Relaxed surfaces of WTl2O6 (Pbcn)

Miller indices refer to the conventional cell with roughly a = 5.0 Å, b = 17.6 Å, c = 5.5 Å. A slab's termination, or an adsorbate's site, needn't be the most stable one. Unless it was free, the lattice is the bulk crystal's, which may come from another functional.

A (010) slab (24 O, 8 Tl and 4 W atoms), relaxed in r2SCAN:
36
Lattice="4.9536 0 0 0 5.3437 0 0 0 31.1477" pbc="T T F"
O 3.906 3.055 7.355
O 1.048 4.96 7.355
Tl 2.477 1.336 7.994
W 0 4.008 8.482
O 3.785 0.078 8.975
O 1.168 2.594 8.975
O 3.924 3.042 10.057
O 1.03 4.974 10.057
Tl 0 1.336 10.888
Tl 2.477 4.008 11.36
O 3.505 0.399 12.179
O 1.448 2.273 12.179
O 3.559 2.861 13.291
O 1.394 5.155 13.291
W 2.477 1.336 13.663
Tl 0 4.008 14.443
O 3.675 0.618 14.872
O 1.278 2.054 14.872
O 3.675 3.29 16.276
O 1.278 4.726 16.276
Tl 0 1.336 16.705
W 2.477 4.008 17.485
O 3.559 0.189 17.857
O 1.394 2.483 17.857
O 3.505 3.071 18.969
O 1.448 4.945 18.969
Tl 2.477 1.336 19.787
Tl 0 4.008 20.26
O 3.924 0.37 21.09
O 1.03 2.302 21.09
O 3.785 2.75 22.173
O 1.168 5.266 22.173
W 0 1.336 22.666
Tl 2.477 4.008 23.153
O 3.906 0.384 23.793
O 1.048 2.288 23.793

A (130) slab (72 O, 24 Tl and 12 W atoms), relaxed in r2SCAN with the first 40 atoms held:
108
Lattice="5.3437 0 0 0 23.2076 0 0 0 25.9868" pbc="T T F"
O 0.623 6.617 11.007
O 2.048 18.221 11.007
O 2.468 10.364 11.175
O 0.204 21.968 11.175
O 2.252 2.81 11.364
O 0.42 14.414 11.364
Tl 4.008 1.561 11.679
Tl 4.008 5.484 11.725
Tl 4.008 13.165 11.679
Tl 4.008 17.088 11.725
W 4.008 9.407 11.77
W 4.008 21.01 11.77
O 3.295 7.706 11.915
O 4.924 11.212 11.919
O 4.72 19.31 11.915
O 3.092 22.816 11.919
O 5.14 3.695 12.064
O 2.876 15.299 12.064
O 0.204 8.993 12.819
O 2.468 20.597 12.819
O 0.42 1.476 12.965
O 2.048 4.982 12.968
O 2.252 13.079 12.965
O 0.623 16.586 12.968
W 1.336 3.281 13.113
W 1.336 14.885 13.113
Tl 1.336 7.203 13.158
Tl 1.336 11.127 13.204
Tl 1.336 18.807 13.158
Tl 1.336 22.731 13.204
O 3.092 9.877 13.52
O 4.924 21.481 13.52
O 2.876 2.324 13.709
O 5.14 13.927 13.709
O 4.72 6.071 13.876
O 3.295 17.675 13.876
O 0.623 3.445 14.812
O 2.048 15.049 14.812
O 2.468 7.192 14.98
O 0.204 18.796 14.98
O 4.626 1.341 6.542
O 3.39 12.945 6.542
Tl 3.51 8.342 7.018
Tl 4.505 19.946 7.018
O 2.211 6.026 7.569
O 0.461 17.63 7.569
W 4.142 0.807 8.095
Tl 3.839 4.823 8.077
W 3.874 12.41 8.095
Tl 4.177 16.427 8.077
O 3.188 2.71 8.236
O 3.041 10.799 8.158
O 4.827 14.313 8.236
O 4.975 22.403 8.158
O 2.399 0.235 8.332
O 5.096 6.879 8.305
O 0.273 11.839 8.332
O 2.919 18.483 8.305
O 0.32 4.592 9.072
O 1.993 8.196 9.119
O 2.352 16.196 9.072
O 0.679 19.8 9.119
W 1.26 6.547 9.239
W 1.412 18.151 9.239
Tl 1.443 2.863 9.389
Tl 1.259 10.268 9.425
Tl 1.229 14.467 9.389
Tl 1.412 21.871 9.425
O 5.101 1.444 9.615
O 2.914 13.048 9.615
O 2.747 5.386 9.981
O 5.268 16.99 9.981
O 4.749 9.277 10.127
O 3.266 20.881 10.127
O 0.372 11.164 15.263
O 2.3 22.768 15.263
Tl 4.138 2.192 15.456
Tl 3.905 9.951 15.516
Tl 3.878 13.796 15.456
Tl 4.111 21.555 15.516
O 5.184 0.365 15.653
W 4.037 6.2 15.671
O 2.832 11.969 15.653
W 3.978 17.804 15.671
O 3.416 4.449 15.804
O 4.938 8.062 15.847
O 4.6 16.053 15.804
O 3.078 19.666 15.847
O 2.295 1.821 16.628
O 0.303 5.798 16.639
O 0.377 13.425 16.628
O 2.369 17.401 16.639
W 1.421 0.144 16.894
Tl 1.446 3.923 16.865
Tl 1.449 7.905 16.906
W 1.251 11.748 16.894
Tl 1.226 15.527 16.865
Tl 1.223 19.508 16.906
O 2.271 9.911 16.964
O 0.401 21.515 16.964
O 3.113 6.608 17.279
O 4.902 18.212 17.279
O 5.172 2.492 17.701
O 2.844 14.095 17.701
O 0.222 10.945 18.024
O 2.45 22.548 18.024
O 0.362 1.295 18.104
O 2.31 12.899 18.104

A (001) slab (48 O, 16 Tl and 8 W atoms), relaxed in r2SCAN:
72
Lattice="4.9536 0 0 0 17.8257 0 0 0 25.02" pbc="T T F"
O 0.54 6.426 7.15
O 1.937 15.338 7.15
O 3.791 3.041 7.576
O 3.64 11.954 7.576
O 4.13 8.688 7.836
O 3.301 17.601 7.836
W 0.171 7.373 8.532
W 2.306 16.286 8.532
Tl 2.502 4.22 8.575
Tl 4.928 13.133 8.575
Tl 4.541 1.398 8.73
Tl 2.889 10.311 8.73
O 1.615 8.31 9.202
O 0.862 17.223 9.202
O 1.291 5.537 9.525
O 1.186 14.449 9.525
O 1.316 2.343 9.688
O 3.942 6.577 9.741
O 1.16 11.256 9.688
O 3.489 15.49 9.741
O 3.415 3.386 10.547
O 4.015 12.299 10.547
O 3.439 0.608 10.576
O 3.991 9.521 10.576
Tl 0.082 4.751 11.15
Tl 2.395 13.664 11.15
Tl 2.602 7.655 11.176
Tl 4.828 16.567 11.176
W 2.36 1.924 11.273
W 0.117 10.836 11.273
O 1.076 0.734 11.895
O 1.401 9.647 11.895
O 0.858 6.798 12.129
O 1.618 15.711 12.129
O 1.213 3.317 12.334
O 1.264 12.23 12.334
O 3.69 5.596 12.686
O 3.74 14.508 12.686
O 3.335 2.115 12.891
O 4.095 11.028 12.891
O 3.553 8.179 13.125
O 3.878 17.092 13.125
W 4.837 6.989 13.747
W 2.593 15.902 13.747
Tl 0.125 1.258 13.844
Tl 2.352 10.171 13.844
Tl 2.559 4.162 13.87
Tl 4.871 13.074 13.87
O 0.963 8.305 14.444
O 1.514 17.218 14.444
O 0.938 5.527 14.473
O 1.539 14.44 14.473
O 1.465 2.336 15.279
O 3.793 6.57 15.332
O 1.012 11.249 15.279
O 3.637 15.482 15.332
O 3.767 3.376 15.495
O 3.663 12.289 15.495
O 4.092 0.603 15.818
O 3.338 9.516 15.818
Tl 2.065 7.515 16.29
Tl 0.412 16.428 16.29
Tl 0.025 4.693 16.445
Tl 2.452 13.606 16.445
W 2.648 1.54 16.488
W 4.783 10.452 16.488
O 1.653 0.225 17.184
O 0.824 9.138 17.184
O 1.314 5.871 17.444
O 1.163 14.784 17.444
O 3.017 2.487 17.87
O 4.414 11.4 17.87

A (010) slab (96 O, 32 Tl and 16 W atoms), relaxed in r2SCAN:
144
Lattice="5.3437 0 0 0 19.8142 0 0 0 31.1477" pbc="T T F"
O 4.459 4.272 7.177
O 4.75 9.209 7.219
O 5.176 18.895 7.222
O 3.434 1.185 7.344
O 4.903 14.051 7.296
O 2.64 6.411 7.367
O 2.951 11.359 7.459
O 3.088 16.185 7.481
Tl 0.691 3.197 8.092
Tl 1.022 7.995 8.056
Tl 1.211 12.884 8.13
Tl 1.419 17.735 8.082
W 4.307 0.18 8.429
W 3.662 5.418 8.413
W 3.934 10.285 8.463
W 4.102 15.163 8.522
O 5.22 6.357 8.688
O 0.506 1.251 8.836
O 0.164 11.224 8.873
O 0.303 16.129 8.886
O 2.424 4.022 8.98
O 2.618 8.985 8.987
O 2.997 18.732 9.026
O 2.779 13.871 9.104
O 4.993 4.116 9.913
O 5.166 8.938 9.889
O 0.167 18.767 9.915
O 5.3 13.877 9.956
O 3.042 6.17 10.122
O 3.558 1.02 10.187
O 3.275 11.031 10.218
O 3.405 15.976 10.246
Tl 1.639 0.193 10.827
Tl 1.328 5.005 10.946
Tl 1.389 10.055 10.862
Tl 1.519 15.016 10.907
Tl 4.096 2.726 11.347
Tl 4.042 7.724 11.3
Tl 4.115 12.689 11.343
Tl 4.2 17.703 11.31
O 0.74 1.826 11.95
O 0.536 6.701 12.014
O 0.64 11.686 12.044
O 0.689 16.631 12.055
O 2.433 8.783 12.244
O 2.558 3.904 12.302
O 2.542 13.766 12.342
O 2.598 18.734 12.321
O 5.305 3.793 13.141
O 5.248 8.754 13.159
O 5.311 13.698 13.213
O 0 18.662 13.195
O 3.014 1.652 13.312
O 2.938 6.591 13.272
O 2.99 11.526 13.327
O 3.029 16.502 13.359
W 1.431 2.554 13.624
W 1.377 7.523 13.604
W 1.43 12.466 13.661
W 1.455 17.407 13.661
Tl 3.965 4.941 14.301
Tl 3.973 19.759 14.337
Tl 3.984 9.892 14.377
Tl 3.993 14.828 14.381
O 0.624 1.408 14.728
O 0.607 6.359 14.741
O 0.644 11.305 14.788
O 0.664 16.272 14.801
O 2.051 3.804 14.884
O 2.035 8.745 14.877
O 2.069 13.685 14.945
O 2.07 18.663 14.935
O 3.308 1.151 16.123
O 3.31 6.13 16.112
O 3.343 11.069 16.181
O 3.327 16.01 16.174
O 4.714 3.543 16.257
O 4.734 8.509 16.269
O 4.772 13.455 16.316
O 4.755 18.407 16.33
Tl 1.406 0.056 16.721
Tl 1.386 4.987 16.676
Tl 1.394 9.923 16.681
Tl 1.414 14.874 16.757
W 3.923 2.408 17.396
W 3.948 7.348 17.396
W 3.948 17.26 17.433
W 4.001 12.291 17.453
O 2.349 3.312 17.698
O 2.389 8.288 17.73
O 2.364 18.162 17.745
O 0.068 6.117 17.844
O 2.44 13.224 17.786
O 0.035 1.152 17.863
O 0.131 11.061 17.898
O 0.074 16.021 17.917
O 2.781 1.08 18.736
O 2.837 6.049 18.715
O 2.946 11.031 18.813
O 2.821 15.911 18.755
O 4.69 3.183 19.003
O 4.739 8.128 19.013
O 4.843 13.113 19.043
O 4.639 17.988 19.108
Tl 1.178 2.111 19.747
Tl 1.264 7.125 19.715
Tl 1.283 17.088 19.711
Tl 1.337 12.09 19.757
Tl 4.051 14.81 20.111
Tl 3.86 4.799 20.15
Tl 3.99 9.759 20.196
Tl 3.739 19.621 20.23
O 1.974 3.838 20.811
O 2.103 8.783 20.839
O 2.337 13.644 20.935
O 1.82 18.794 20.87
O 5.212 1.047 21.142
O 0.078 5.937 21.102
O 0.385 15.698 21.144
O 0.212 10.876 21.169
O 2.382 1.082 22.032
O 2.6 5.943 21.953
O 2.761 10.83 22.071
O 2.954 15.792 22.078
O 5.075 3.685 22.171
O 5.215 8.59 22.184
O 4.872 18.564 22.221
O 0.159 13.457 22.37
W 1.277 4.652 22.536
W 1.445 9.529 22.594
W 1.717 14.396 22.645
W 1.072 19.635 22.628
Tl 4.168 6.93 22.927
Tl 3.959 2.08 22.976
Tl 4.356 11.819 23.002
Tl 4.687 16.618 22.966
O 2.29 3.629 23.576
O 2.428 8.455 23.598
O 2.739 13.403 23.69
O 1.945 18.63 23.714
O 0.203 0.919 23.836
O 0.476 5.763 23.761
O 0.629 10.605 23.838
O 0.919 15.542 23.88
